Relaxed surfaces of Eu2Ag14Pd3 (R-3m)

Miller indices refer to the conventional cell with roughly a = 9.5 Å, c = 14.0 Å. A slab's termination, or an adsorbate's site, needn't be the most stable one. Unless it was free, the lattice is the bulk crystal's, which may come from another functional.

A (10-11) slab (56 Ag, 8 Eu and 12 Pd atoms, net moment 56.9 μB), relaxed in r2SCAN:
76
Lattice="7.205 0 0 1.8387 14.2921 0 0 0 29.6603" pbc="T T F"
Pd 1.162 7.386 7.978
Ag 5.567 1.549 8.847
Ag 2.353 5.173 8.842
Ag 6.327 8.838 8.853
Ag 3.171 12.46 8.857
Eu 6.175 5.443 9.042
Ag 2.777 0.562 9.142
Ag 1.8 9.841 9.11
Ag 0.937 2.627 9.176
Ag 3.638 7.721 9.164
Eu 6.941 12.449 9.163
Ag 3.639 3.129 10.158
Ag 4.459 10.34 10.199
Ag 0.061 0.061 10.57
Ag 0.978 7.188 10.699
Pd 4.532 0.776 11.246
Pd 2.231 11.547 11.241
Ag 6.257 2.95 11.264
Pd 1.409 4.345 11.272
Ag 3.757 5.782 11.263
Pd 5.404 7.959 11.271
Ag 7.143 10.077 11.298
Ag 4.588 12.991 11.299
Ag 1.85 1.603 12.004
Ag 2.763 8.797 12.02
Ag 6.382 5.595 12.377
Ag 7.258 12.742 12.424
Ag 6.243 1.064 13.383
Ag 1.861 6.064 13.379
Ag 7.17 8.188 13.396
Ag 2.742 13.201 13.404
Ag 3.591 0.024 13.748
Eu 3.922 3.46 13.654
Ag 0.464 3.573 13.747
Ag 4.529 7.132 13.748
Eu 4.86 10.598 13.664
Ag 1.379 10.713 13.747
Pd 1.364 1.213 14.832
Pd 2.314 8.359 14.828
Ag 6.353 2.44 15.912
Ag 3.213 5.999 15.914
Ag 7.291 9.548 15.912
Ag 4.137 13.151 15.913
Eu 6.96 6.112 16.007
Eu 7.861 13.266 15.996
Ag 3.712 1.384 16.264
Ag 1.817 3.508 16.281
Ag 4.639 8.508 16.277
Ag 2.774 10.663 16.257
Ag 5.463 11.122 17.237
Ag 4.501 3.977 17.283
Ag 0.914 0.775 17.64
Ag 1.828 7.969 17.656
Pd 5.478 1.613 18.389
Ag 7.126 3.79 18.397
Pd 2.268 5.227 18.388
Ag 4.625 6.622 18.396
Pd 6.35 8.796 18.414
Ag 8.133 10.873 18.362
Pd 3.285 12.317 18.419
Ag 5.578 13.787 18.362
Ag 2.699 2.384 18.962
Ag 3.616 9.511 19.091
Ag 7.244 6.443 19.502
Ag 8.262 13.524 19.462
Ag 7.244 1.851 20.497
Ag 2.74 6.945 20.485
Ag 8.105 9.01 20.518
Eu 5.78 11.415 20.497
Eu 4.707 4.129 20.618
Ag 3.716 14.023 20.551
Ag 4.555 0.734 20.808
Ag 1.324 4.399 20.818
Ag 5.316 8.023 20.814
Ag 2.345 11.404 20.803
Pd 2.516 2.186 21.682

A (10-11) slab (28 Ag, 4 Eu and 6 Pd atoms, net moment 28.5 μB), relaxed in r2SCAN with the first 13 atoms held:
38
Lattice="7.205 0 0 -0.9193 7.1461 0 0 0 28.5785" pbc="T T F"
Ag 0.955 1.05 12.315
Ag 5.366 6.065 12.315
Eu 3.293 3.441 12.548
Ag -0.454 3.574 12.667
Ag 2.683 7.14 12.667
Pd 5.826 1.213 13.748
Ag 0.845 2.431 14.83
Ag 3.982 5.998 14.83
Eu 0.234 6.131 14.949
Ag 3.492 1.376 15.181
Ag 5.366 3.507 15.181
Ag 2.683 3.978 16.21
Ag 6.263 0.829 16.594
Ag 1.661 1.577 7.779
Ag 4.934 5.298 7.779
Ag 4.449 0.574 8.074
Ag 6.284 2.66 8.074
Eu 1.163 5.315 8.079
Ag 3.608 3.164 9.078
Ag 7.142 0.056 9.476
Pd 2.691 0.793 10.174
Ag 0.952 2.922 10.208
Pd 5.842 4.376 10.174
Ag 3.509 5.828 10.208
Ag 5.372 1.612 10.922
Ag 0.84 5.599 11.317
Pd 1.733 1.63 17.311
Ag 0.039 3.772 17.308
Pd 4.89 5.219 17.311
Ag 2.55 6.626 17.308
Ag 4.475 2.401 17.924
Ag -0.101 6.426 18.38
Ag -0.021 1.881 19.444
Ag 4.417 6.927 19.444
Eu 2.468 4.166 19.559
Ag 2.664 0.779 19.741
Ag 5.853 4.404 19.741
Pd 4.708 2.196 20.648

A (01-12) slab (56 Ag, 8 Eu and 12 Pd atoms, net moment 56.8 μB), relaxed in r2SCAN:
76
Lattice="7.205 0 0 0 19.0342 0 0 0 26.1225" pbc="T T F"
Ag 6.934 12.25 7.763
Ag 7.076 16.34 7.766
Pd 3.862 9.531 8.159
Ag 6.51 9.487 8.827
Ag 4.498 16.965 8.844
Ag 6.54 0.005 8.854
Ag 4.536 2.063 8.862
Ag 4.474 7.079 8.883
Ag 4.376 11.995 8.915
Ag 1.801 10.953 9.204
Ag 1.87 8.098 9.287
Ag 5.757 14.355 9.299
Ag 1.898 17.627 9.295
Ag 1.942 1.37 9.358
Ag 5.682 4.671 9.385
Eu 1.982 4.758 9.619
Eu 1.979 14.278 9.623
Pd 6.808 2.394 10.321
Pd 6.792 7.043 10.321
Pd 6.734 11.939 10.396
Pd 6.763 16.663 10.392
Eu 4.211 9.516 11.181
Eu 4.231 0.002 11.372
Ag 4.385 3.287 11.43
Ag 0.453 9.498 11.437
Ag 4.374 15.733 11.421
Ag 0.432 0.016 11.494
Ag 4.457 6.123 11.523
Ag 4.45 12.927 11.547
Ag 1.749 2.368 12.047
Ag 7.16 4.735 11.99
Ag 1.762 7.131 12.023
Ag 1.767 11.887 12.019
Ag 7.154 14.294 11.986
Ag 1.753 16.686 12.052
Ag 6.286 2.017 13.061
Pd 2.683 4.739 13.061
Ag 6.286 7.587 13.061
Ag 6.286 11.42 13.061
Pd 2.683 14.303 13.061
Ag 6.286 17.023 13.061
Ag 3.617 2.368 14.076
Ag 5.412 4.735 14.133
Ag 3.605 7.131 14.1
Ag 3.599 11.887 14.104
Ag 5.417 14.294 14.136
Ag 3.613 16.686 14.071
Ag 4.934 0.016 14.629
Ag 0.91 6.123 14.599
Ag 0.916 12.927 14.576
Ag 0.982 3.287 14.692
Ag 4.913 9.498 14.686
Ag 0.993 15.733 14.702
Eu 1.135 0.002 14.751
Eu 1.155 9.516 14.942
Pd 5.838 11.939 15.726
Pd 5.809 16.663 15.731
Pd 5.763 2.394 15.802
Pd 5.78 7.043 15.802
Eu 3.384 4.758 16.503
Eu 3.387 14.278 16.5
Ag 6.889 4.671 16.737
Ag 3.424 1.37 16.765
Ag 3.496 8.098 16.835
Ag 6.814 14.355 16.823
Ag 3.468 17.627 16.827
Ag 3.566 10.953 16.919
Ag 0.892 7.079 17.239
Ag 0.99 11.995 17.208
Ag 6.031 0.005 17.269
Ag 0.83 2.063 17.26
Ag 6.061 9.487 17.295
Ag 0.868 16.965 17.279
Pd 1.504 9.531 17.963
Ag 5.638 12.25 18.359
Ag 5.495 16.34 18.357

A (0001) slab (42 Ag, 6 Eu and 9 Pd atoms, net moment 42.9 μB), relaxed in r2SCAN with the first 19 atoms held:
57
Lattice="9.5171 0 0 -4.7585 8.2421 0 0 0 28.0893" pbc="T T F"
Ag 3.34 0.29 12.425
Ag 6.178 0.29 12.425
Ag 1.921 2.747 12.425
Ag 7.596 2.747 12.425
Ag 3.34 5.205 12.425
Ag 6.178 5.205 12.425
Eu 0 5.495 12.39
Eu 0 0 12.459
Ag 4.759 2.747 13.811
Ag 0 2.752 14.559
Ag -2.375 6.866 14.559
Ag 2.375 6.866 14.559
Pd 2.379 1.374 14.755
Pd 7.138 1.374 14.755
Pd 4.759 5.495 14.755
Ag -2.375 4.124 14.951
Ag 2.375 4.124 14.951
Ag 0 8.237 14.951
Ag 0 0 15.699
Ag -1.39 3.035 7.78
Ag 1.39 3.035 7.78
Ag -2.825 5.521 7.78
Ag 2.825 5.521 7.78
Ag -1.436 7.928 7.78
Ag 1.436 7.928 7.78
Eu 4.759 2.747 8.016
Eu 0 0 8.085
Ag 0 5.495 8.9
Ag 2.369 1.368 9.921
Ag 7.148 1.368 9.921
Ag 4.759 5.507 9.921
Pd 4.759 0.006 10.071
Pd 2.384 4.118 10.071
Pd 7.133 4.118 10.071
Ag 0 2.761 10.305
Ag -2.367 6.861 10.305
Ag 2.367 6.861 10.305
Ag 4.759 2.747 11.091
Ag -1.408 2.459 17.067
Ag 1.408 2.459 17.067
Eu 4.759 2.747 17.099
Eu 0 5.495 17.112
Ag -3.333 5.793 17.067
Ag 3.333 5.793 17.067
Ag -1.925 8.232 17.067
Ag 1.925 8.232 17.067
Ag 0 0 18.58
Ag -2.368 4.127 19.203
Ag 2.368 4.127 19.203
Ag 0 8.229 19.203
Pd 0 2.828 19.382
Pd -2.31 6.828 19.382
Pd 2.31 6.828 19.382
Ag 2.36 1.362 19.473
Ag 7.157 1.362 19.473
Ag 4.759 5.517 19.473
Ag 0 5.495 20.183

A (11-20) slab (42 Ag, 6 Eu and 9 Pd atoms, net moment 42.8 μB), relaxed in r2SCAN with the first 19 atoms held:
57
Lattice="7.205 0 0 1.8387 10.6625 0 0 0 28.3167" pbc="T T F"
Ag 2.794 3.742 12.489
Ag 6.25 6.921 12.489
Ag 0 0 12.99
Ag 2.683 1.036 13.445
Pd 0.46 2.666 13.449
Pd 1.379 7.997 13.449
Ag 6.36 9.626 13.445
Ag 5.441 4.295 13.453
Ag 3.603 6.367 13.453
Ag 0.919 5.331 13.908
Ag 5.331 1.59 14.409
Ag 3.713 9.073 14.409
Pd 3.602 0 15.828
Ag 0.897 1.057 15.828
Eu 2.992 3.528 15.828
Ag 6.74 3.707 15.828
Ag 2.304 6.956 15.828
Eu 6.051 7.134 15.828
Ag 8.147 9.605 15.828
Ag 5.137 1.723 7.97
Ag 3.907 8.94 7.97
Ag 2.586 0.941 8.649
Ag 0.919 5.331 8.58
Ag 6.458 9.721 8.649
Ag 5.499 4.357 8.704
Ag 3.545 6.306 8.704
Pd 7.563 2.658 8.851
Pd 1.481 8.004 8.851
Ag 0 0 9.082
Ag 2.895 3.601 9.528
Ag 6.148 7.061 9.528
Ag 1.42 1.611 11.085
Eu 5.182 1.794 11.088
Ag 7.218 4.286 11.139
Pd 4.522 5.331 11.06
Ag 1.826 6.377 11.139
Eu 3.862 8.868 11.088
Ag 7.624 9.051 11.085
Ag 5.358 1.561 17.217
Ag 3.685 9.102 17.217
Ag 0.919 5.331 17.687
Ag 2.702 1.059 18.242
Pd 0.464 2.66 18.197
Ag 5.396 4.286 18.18
Ag 3.648 6.377 18.18
Pd 8.58 8.002 18.197
Ag 6.341 9.604 18.242
Ag 0 0 18.705
Ag 2.719 3.795 19.311
Ag 6.324 6.868 19.311
Eu 5.091 1.871 20.396
Ag 7.179 4.307 20.415
Ag 1.865 6.355 20.415
Eu 3.952 8.791 20.396
Ag 1.332 1.663 20.592
Pd 4.522 5.331 20.612
Ag 7.712 8.999 20.592

A (01-11) slab (70 Ag, 10 Eu and 15 Pd atoms, net moment 71 μB), relaxed in r2SCAN with the first 28 atoms held:
95
Lattice="9.5171 0 0 -4.7585 16.2298 0 0 0 27.1899" pbc="T T F"
Ag -1.419 6.487 11.53
Ag 1.419 6.487 11.53
Ag 0 13.238 11.984
Ag 4.759 13.886 12.36
Pd 0 8.642 12.463
Ag 4.759 3.398 12.567
Ag 0 4.045 12.943
Ag -1.419 10.796 13.397
Ag 1.419 10.796 13.397
Ag 2.384 2.364 13.55
Ag 7.133 2.364 13.55
Ag 2.838 5.239 13.647
Ag 6.679 5.239 13.647
Pd -2.379 13.354 13.647
Pd 2.379 13.354 13.647
Eu 0 16.029 13.629
Ag 2.384 8.114 13.744
Ag 7.133 8.114 13.744
Eu 4.759 10.679 13.664
Ag -3.34 15.912 13.896
Ag 3.34 15.912 13.896
Ag 0 6.433 14.351
Ag 4.759 7.08 14.726
Pd 0 1.837 14.83
Ag 0 12.822 14.934
Ag 4.759 13.47 15.31
Ag 1.419 3.991 15.764
Ag 8.098 3.991 15.764
Ag 0 0.943 8.135
Pd 4.759 6.005 8.132
Ag 4.759 1.302 8.469
Ag 3.301 8.185 8.706
Ag 6.216 8.185 8.706
Ag 2.135 2.65 8.803
Ag 7.382 2.65 8.803
Ag -2.387 16.01 8.831
Ag 2.387 16.01 8.831
Pd -2.205 10.678 8.948
Pd 2.205 10.678 8.948
Ag 2.334 5.546 9.046
Ag 7.183 5.546 9.046
Eu 4.759 13.54 9.028
Eu 0 8.211 9.085
Ag -1.405 13.271 9.195
Ag 1.405 13.271 9.195
Ag 4.759 3.749 9.67
Ag 0 4.363 9.915
Ag 4.759 10.274 10.001
Pd 0 15.402 10.186
Ag 0 10.903 10.617
Ag 3.325 1.354 11.072
Ag 6.192 1.354 11.072
Eu 4.759 6.602 11.191
Ag -2.438 9.195 11.214
Ag 2.438 9.195 11.214
Eu 0 1.277 11.255
Pd 2.356 3.914 11.263
Pd 7.162 3.914 11.263
Ag -2.851 12.039 11.253
Ag 2.851 12.039 11.253
Ag -2.402 14.906 11.376
Ag 2.402 14.906 11.376
Eu 4.759 3.816 15.932
Ag -2.358 11.801 15.922
Ag 2.358 11.801 15.922
Pd 2.341 6.563 16.033
Pd 7.176 6.563 16.033
Eu 0 9.178 16.037
Ag -1.912 14.665 16.043
Ag 1.912 14.665 16.043
Ag 2.44 1.274 16.066
Ag 7.077 1.274 16.066
Ag 3.324 9.123 16.215
Ag 6.193 9.123 16.215
Ag 4.759 15.8 16.69
Pd 4.759 11.308 17.116
Ag 4.759 0.19 17.277
Ag 0 6.038 17.431
Ag 4.759 6.669 17.59
Ag -3.354 13.449 18.104
Ag 3.354 13.449 18.104
Eu 0 2.272 18.187
Ag 2.556 4.93 18.216
Ag 6.961 4.93 18.216
Eu 0 13.134 18.249
Pd -2.543 16.053 18.347
Pd 2.543 16.053 18.347
Ag 3.355 2.339 18.521
Ag 6.162 2.339 18.521
Ag -2.136 7.809 18.485
Ag 2.136 7.809 18.485
Ag -2.377 10.686 18.463
Ag 2.377 10.686 18.463
Ag 4.759 9.133 18.793
Ag 0 9.52 19.154

A (12-32) slab (56 Ag, 8 Eu and 12 Pd atoms, net moment 56.8 μB), relaxed in r2SCAN with the first 30 atoms held:
76
Lattice="10.8199 0 0 1.2244 11.8738 0 0 0 26.5888" pbc="T T F"
Ag 1.224 6.52 11.171
Pd 3.929 6.153 11.445
Pd 9.339 6.153 11.445
Ag 6.634 5.785 11.719
Eu 10.62 9.465 11.905
Ag 2.472 1.842 12.019
Ag 4.798 3.595 11.996
Ag 5.157 0.866 12.31
Ag 10.567 0.859 12.315
Ag 10.85 3.825 12.304
Ag 5.386 8.188 12.568
Pd 7.246 10.183 12.868
Ag 7.882 0.303 13.168
Ag 2.419 4.667 13.432
Ag 2.701 7.632 13.421
Ag 8.111 7.625 13.426
Ag 8.471 4.896 13.74
Ag 10.796 6.649 13.716
Eu 3.873 10.901 13.83
Ag 6.634 2.706 14.016
Pd 3.929 2.339 14.291
Pd 9.339 2.339 14.291
Ag 1.224 1.971 14.565
Eu 5.21 5.65 14.751
Ag 11.432 11.655 14.841
Ag 9.107 9.902 14.865
Ag 5.44 0.011 15.149
Ag 0.972 8.926 15.155
Ag 6.382 8.919 15.16
Ag 10.796 4.374 15.413
Ag 1.551 3.197 7.788
Ag 1.056 0.348 7.962
Ag 9.598 2.359 7.98
Ag 7.016 3.357 8.003
Ag 7.302 0.627 8.108
Eu 2.678 6.746 8.372
Ag 6.701 10.142 8.425
Pd 3.958 9.996 8.573
Ag 1.26 9.621 8.838
Pd 9.38 9.911 8.805
Eu 4.081 1.345 9.103
Ag 7.837 5.845 9.114
Ag 10.282 7.458 9.192
Ag 10.565 4.707 9.402
Ag 5.204 4.776 9.434
Ag 5.428 7.723 9.533
Ag 9.566 0.128 9.763
Pd 0.567 2.155 10.054
Ag 2.514 4.103 10.274
Ag 7.842 8.442 10.624
Ag 2.724 11.444 10.619
Ag 8.096 11.445 10.6
Ag 3.063 8.74 10.917
Ag 5.385 10.459 10.868
Eu 8.072 2.874 10.952
Pd 1.886 6.341 15.704
Ag 3.713 8.352 15.998
Ag 8.055 3.837 16.201
Ag 7.856 0.702 16.256
Ag 2.647 3.778 16.297
Ag 3.028 1.036 16.585
Ag 5.33 2.899 16.63
Eu 9.288 7.114 16.643
Ag 2.435 10.772 16.895
Pd 5.141 10.414 17.031
Pd 10.562 10.301 17.178
Ag 7.848 9.964 17.381
Eu 10.477 1.817 17.474
Ag 5.98 7.758 17.616
Ag 3.779 5.982 17.694
Ag 1.474 8.129 17.806
Ag 5.55 0.539 17.995
Ag 6.437 5.084 18.047
Ag 0.902 5.284 18.006
Pd 7.493 2.434 18.386
Ag 9.183 4.557 18.674

A (10-10) slab (56 Ag, 8 Eu and 12 Pd atoms, net moment 56.6 μB), relaxed in r2SCAN:
76
Lattice="9.5171 0 0 0 13.9813 0 0 0 26.4544" pbc="T T F"
Ag 2.553 2.1 7.807
Ag 6.977 2.054 7.822
Pd 6.773 7.151 7.964
Ag 8.121 9.288 8.9
Ag 0 2.597 9.033
Ag 2.009 4.702 8.994
Ag 7.448 4.673 8.974
Ag 9.484 6.747 8.999
Ag 1.449 9.237 9.003
Ag 4.772 3.221 9.179
Eu 4.783 0.02 9.337
Ag 4.73 5.938 9.301
Eu 4.859 9.11 9.291
Pd 0.025 11.543 9.322
Ag 8.147 13.944 9.384
Ag 1.405 13.952 9.35
Pd 2.376 2.335 10.439
Ag 2.353 7.089 10.434
Ag 2.479 11.474 10.372
Ag 7.1 11.46 10.415
Pd 7.165 2.336 10.464
Ag 7.216 7.124 10.582
Ag 3.331 4.647 11.58
Ag 6.205 4.643 11.621
Ag 0.007 1.424 11.791
Eu 0.007 4.661 11.789
Ag 4.778 11.829 11.843
Ag 2.802 13.97 11.817
Ag 4.772 2.109 11.889
Pd 4.759 6.992 11.901
Eu 9.508 9.423 11.857
Ag 0.011 12.638 11.892
Ag 6.755 13.975 11.858
Ag 3.306 9.308 12.089
Ag 6.18 9.32 12.192
Ag 2.374 2.508 13.174
Ag 7.151 2.506 13.225
Ag 2.392 6.814 13.23
Pd 2.392 11.646 13.209
Pd 7.151 11.656 13.246
Ag 7.133 6.813 13.28
Ag 1.421 0.001 14.263
Ag 8.064 0.013 14.365
Pd 0 2.329 14.554
Ag 0.013 7.212 14.565
Ag 1.996 9.327 14.597
Ag 7.561 9.333 14.637
Ag 4.769 10.664 14.563
Ag 0.019 11.473 14.612
Eu 4.75 13.879 14.597
Eu 4.766 4.659 14.666
Ag 4.766 7.897 14.663
Ag 1.447 4.678 14.834
Ag 8.089 4.674 14.875
Ag 2.458 2.197 15.873
Ag 7.111 2.232 16.02
Pd 2.406 6.985 15.99
Pd 7.135 6.986 16.015
Ag 2.342 11.843 16.039
Ag 7.237 11.829 16.083
Eu 0.025 9.301 17.117
Ag 3.389 9.358 17.071
Ag 6.164 9.35 17.104
Pd 4.783 11.759 17.133
Eu 0.101 0.211 17.163
Ag 9.488 3.383 17.154
Ag 0.013 6.1 17.275
Ag 4.759 6.724 17.422
Ag 6.207 0.084 17.451
Ag 4.726 2.574 17.456
Ag 2.689 4.648 17.48
Ag 6.768 4.619 17.46
Ag 3.363 0.033 17.554
Pd 2.014 2.169 18.491
Ag 7.311 7.221 18.647
Ag 2.219 7.267 18.632

A (02-21) slab (42 Ag, 6 Eu and 9 Pd atoms, net moment 42.7 μB), relaxed in r2SCAN with the first 19 atoms held:
57
Lattice="9.5171 0 0 -4.7585 9.7173 0 0 0 26.6166" pbc="T T F"
Ag 0 1.645 11.69
Ag -2.375 6.505 11.683
Ag 2.375 6.505 11.683
Ag 4.759 2.364 11.897
Ag 1.921 3.694 12.289
Ag 7.596 3.694 12.289
Ag 4.759 5.023 12.681
Ag 2.375 0.882 12.895
Ag 7.142 0.882 12.895
Ag 0 5.742 12.887
Eu 4.759 8.131 13.597
Ag -1.419 8.082 13.884
Ag 1.419 8.082 13.884
Pd 4.759 0.682 14.265
Pd -2.379 5.54 14.265
Pd 2.379 5.54 14.265
Ag 3.34 2.999 14.646
Ag 6.178 2.999 14.646
Eu 0 2.95 14.934
Ag 2.2 2.826 7.834
Ag 7.317 2.826 7.834
Ag 0 7.932 7.994
Ag 2.622 0.013 8.233
Ag 6.895 0.013 8.233
Ag 4.759 8.399 8.248
Ag 0 1.369 8.821
Ag 4.759 1.96 8.849
Ag -2.378 6.963 8.931
Ag 2.378 6.963 8.931
Eu 0 4.612 9.743
Ag 3.344 4.407 9.861
Ag 6.173 4.407 9.861
Pd 2.423 1.844 10.315
Pd 7.094 1.844 10.315
Pd 4.759 6.694 10.407
Ag -3.319 9.025 10.743
Ag 3.319 9.025 10.743
Eu 0 9.007 10.94
Ag 2.364 0.462 15.612
Ag 7.154 0.462 15.612
Ag 4.759 5.338 15.656
Ag 0 6.04 15.782
Ag -2.865 7.399 16.218
Ag 2.865 7.399 16.218
Ag 0 8.658 16.642
Ag 2.457 4.55 16.917
Ag 7.06 4.55 16.917
Ag 4.759 9.549 16.884
Eu 4.759 1.971 17.397
Ag 1.473 2.061 17.798
Ag 8.044 2.061 17.798
Pd 0 4.321 17.972
Pd -2.312 9.222 18.174
Pd 2.312 9.222 18.174
Ag -1.372 6.678 18.435
Ag 1.372 6.678 18.435
Eu 4.759 7.056 18.726

A (21-31) slab (56 Ag, 8 Eu and 12 Pd atoms, net moment 57 μB), relaxed in r2SCAN with the first 27 atoms held:
76
Lattice="7.205 0 0 2.758 16.6867 0 0 0 27.3295" pbc="T T F"
Ag 3.603 4.066 11.83
Ag 0.919 2.944 11.97
Ag 9.066 12.959 11.989
Pd 1.379 5.629 12.291
Pd 6.36 13.973 12.291
Ag 1.839 8.315 12.612
Ag 3.655 14.986 12.592
Ag 6.36 7.192 12.751
Ag 4.632 12.044 13.198
Eu 2.992 0.668 13.297
Ag 6.74 0.839 13.348
Ag 4.522 9.179 13.342
Ag 3.713 6.387 13.518
Pd 2.298 10.739 13.811
Ag 8.089 15.092 14.104
Ag 2.304 3.953 14.275
Eu 6.051 4.124 14.326
Ag 7.28 12.3 14.28
Ag 7.169 9.434 14.425
Ag 5.441 14.286 14.871
Ag 8.147 6.493 15.03
Ag 2.758 13.163 15.011
Pd 5.441 7.506 15.332
Pd 3.218 15.849 15.332
Ag 2.735 8.519 15.633
Ag 0.919 1.848 15.652
Ag 5.441 0.725 15.792
Pd 1.749 6.884 8.005
Ag 1.254 0.312 8.242
Ag 6.509 8.512 8.219
Ag 7.006 11.318 8.299
Ag 6.575 5.54 8.367
Eu 5.113 0.487 8.517
Ag 4.493 10.35 8.803
Ag 1.864 9.4 8.939
Ag 7.181 2.797 9.11
Pd 4.566 3.819 9.198
Pd 2.229 12.04 9.35
Ag 1.913 4.699 9.612
Ag 2.792 14.733 9.593
Ag 7.34 13.718 9.689
Ag 2.729 1.943 10.02
Eu 3.974 7.118 10.119
Ag 7.694 7.281 10.336
Ag 4.709 12.807 10.347
Ag 5.448 15.688 10.299
Pd 0.442 0.522 10.772
Ag 6.226 4.883 11.085
Ag 5.387 2.087 11.274
Ag 3.244 10.418 11.25
Eu 6.991 10.557 11.305
Ag 8.108 15.876 11.401
Ag 3.701 5.6 16.222
Ag 3.662 2.704 16.345
Eu 4.833 10.91 16.312
Ag 8.57 11.061 16.372
Ag 5.564 16.598 16.537
Pd 1.411 4.261 16.859
Ag 6.368 5.777 17.319
Ag 7.133 8.65 17.257
Ag 4.027 14.239 17.349
Eu 7.782 14.346 17.378
Ag 6.328 2.832 17.618
Ag 4.494 7.75 17.934
Ag 7.153 0.05 17.985
Ag 1.829 6.741 18.04
Pd 2.421 9.44 18.267
Pd 4.493 0.953 18.412
Ag 1.87 1.963 18.516
Ag 2.821 12.105 18.621
Ag 7.407 11.057 18.846
Eu 3.937 4.295 19.101
Ag 5.28 15.857 19.223
Ag 4.851 10.155 19.322
Ag 5.44 12.927 19.259
Ag 7.803 4.468 19.385

A (11-23) slab (56 Ag, 8 Eu and 12 Pd atoms, net moment 56.8 μB), relaxed in r2SCAN with the first 27 atoms held:
76
Lattice="7.205 0 0 -0.9193 15.2387 0 0 0 27.9308" pbc="T T F"
Ag 5.366 1.072 12.195
Ag 4.47 4.1 12.193
Ag 0.036 5.616 12.195
Ag 2.573 10.826 12.546
Ag -0.075 11.924 12.727
Pd 4.907 6.892 12.867
Ag 2.683 1.86 13.007
Ag 0.036 2.957 13.188
Ag 2.573 8.168 13.539
Ag 5.344 9.683 13.542
Ag 4.447 12.712 13.539
Ag -0.075 7.458 14.395
Ag 3.062 15.079 14.389
Pd 4.907 2.434 14.532
Eu 2.374 4.965 14.508
Pd 0.844 10.053 14.532
Eu -0.685 15.142 14.556
Ag 5.831 5.027 14.675
Ag 1.764 12.649 14.669
Ag 4.447 7.395 15.525
Ag 3.55 10.423 15.522
Ag 6.321 11.939 15.525
Ag 2.573 1.911 15.876
Ag -0.075 3.008 16.057
Pd 3.987 13.215 16.197
Ag 1.764 8.183 16.337
Ag 6.321 9.28 16.518
Ag 4.816 2.512 7.805
Pd 5.851 5.004 7.921
Ag 0.765 10.069 7.935
Ag 3.595 0.029 8.084
Eu 1.056 2.488 8.094
Ag 6.658 7.665 8.105
Eu 3.147 7.597 8.159
Pd 1.979 12.699 8.15
Ag 5.318 10.027 8.799
Ag 0.058 14.525 8.801
Ag 4.662 13.028 8.864
Ag 3.458 4.525 9.168
Pd 5.886 0.589 9.447
Ag 0.834 5.614 9.373
Ag 2.731 10.702 9.695
Ag 0.038 11.919 9.872
Ag 3.527 1.866 10.236
Ag 6.234 3.355 10.242
Ag 5.346 6.328 10.233
Ag 0.848 1.124 11.078
Ag 4.009 8.742 11.087
Eu 2.424 13.844 11.069
Pd 1.753 3.725 11.172
Eu 0.213 8.84 11.172
Pd 4.925 11.344 11.195
Ag 2.665 6.324 11.343
Ag 5.829 13.962 11.343
Ag 5.308 0.765 16.874
Ag 4.465 3.746 16.896
Ag 1.67 14.489 16.867
Ag 3.032 6.135 17.638
Ag 6.228 13.771 17.74
Pd 0.817 1.123 17.802
Pd 3.944 8.79 17.844
Eu 1.459 11.274 17.773
Eu 6.43 6.193 17.853
Ag 4.934 11.338 18.03
Ag 1.803 3.685 18.058
Ag 3.617 1.635 18.908
Ag 6.361 3.05 18.893
Ag 3.519 13.687 18.894
Ag 1.573 8.255 19.222
Ag 6.197 9.094 19.388
Pd 4.141 4.48 19.495
Ag 0.983 14.631 19.591
Ag 6.202 0.396 19.689
Ag 1.644 5.584 20.064
Ag 4.083 7.192 20.098
Ag 3.586 10.094 20.161

A (10-14) slab (56 Ag, 8 Eu and 12 Pd atoms, net moment 56.8 μB), relaxed in r2SCAN with the first 27 atoms held:
76
Lattice="9.5171 0 0 0 11.9368 0 0 0 28.1219" pbc="T T F"
Eu 0 3.652 11.874
Ag 3.34 3.372 11.955
Ag 6.178 3.372 11.955
Ag 2.384 8.417 12.56
Ag 7.133 8.417 12.56
Ag 1.921 1.11 12.915
Ag 7.596 1.11 12.915
Pd 0 7.078 12.915
Ag 2.384 5.739 13.27
Ag 7.133 5.739 13.27
Ag 3.34 10.784 13.875
Ag 6.178 10.784 13.875
Eu 0 10.504 13.956
Ag 4.759 1.651 14.191
Ag 4.759 4.63 14.166
Pd 2.379 3.284 14.524
Pd 7.138 3.284 14.524
Ag 0 1.939 14.882
Ag 0 4.917 14.857
Eu 4.759 8.001 15.092
Ag 1.419 7.721 15.173
Ag 8.098 7.721 15.173
Ag 2.375 0.829 15.778
Ag 7.142 0.829 15.778
Ag 2.838 5.459 16.133
Ag 6.679 5.459 16.133
Pd 4.759 11.427 16.133
Ag 4.759 4.926 7.934
Ag 4.759 7.844 7.944
Pd 2.449 6.473 8.167
Pd 7.068 6.473 8.167
Ag 0 8.06 8.481
Ag 0 5.218 8.572
Ag 1.355 10.924 8.783
Ag 8.162 10.924 8.783
Eu 4.759 11.289 8.877
Ag 2.411 4.064 9.359
Ag 7.106 4.064 9.359
Ag 2.75 8.725 9.647
Ag 6.767 8.725 9.647
Pd 4.759 2.692 9.655
Ag 2.373 1.397 10.047
Ag 7.144 1.397 10.047
Eu 4.759 6.185 10.748
Ag 1.432 6.44 10.678
Ag 8.085 6.44 10.678
Ag 0 0.273 10.987
Ag 0 9.24 10.975
Pd 2.413 10.887 11.287
Pd 7.104 10.887 11.287
Ag 4.759 0.621 11.666
Ag 4.759 9.501 11.664
Ag 2.399 10.071 16.491
Ag 7.118 10.071 16.491
Ag 1.403 3.234 17.066
Ag 8.114 3.234 17.066
Eu 4.759 2.88 17.169
Ag 0 5.988 17.343
Ag 0 9 17.361
Pd 2.356 7.617 17.773
Pd 7.161 7.617 17.773
Eu 0 0.422 18.108
Ag 4.759 6.29 18.068
Ag 4.759 9.37 18.279
Ag 3.338 0.072 18.439
Ag 6.179 0.072 18.439
Ag 2.4 5.116 18.991
Ag 7.117 5.116 18.991
Pd 0 3.881 19.344
Ag 1.887 9.806 19.344
Ag 7.63 9.806 19.344
Ag 2.311 2.349 19.536
Ag 7.206 2.349 19.536
Eu 0 7.095 20.144
Ag 3.371 7.554 20.245
Ag 6.146 7.554 20.245
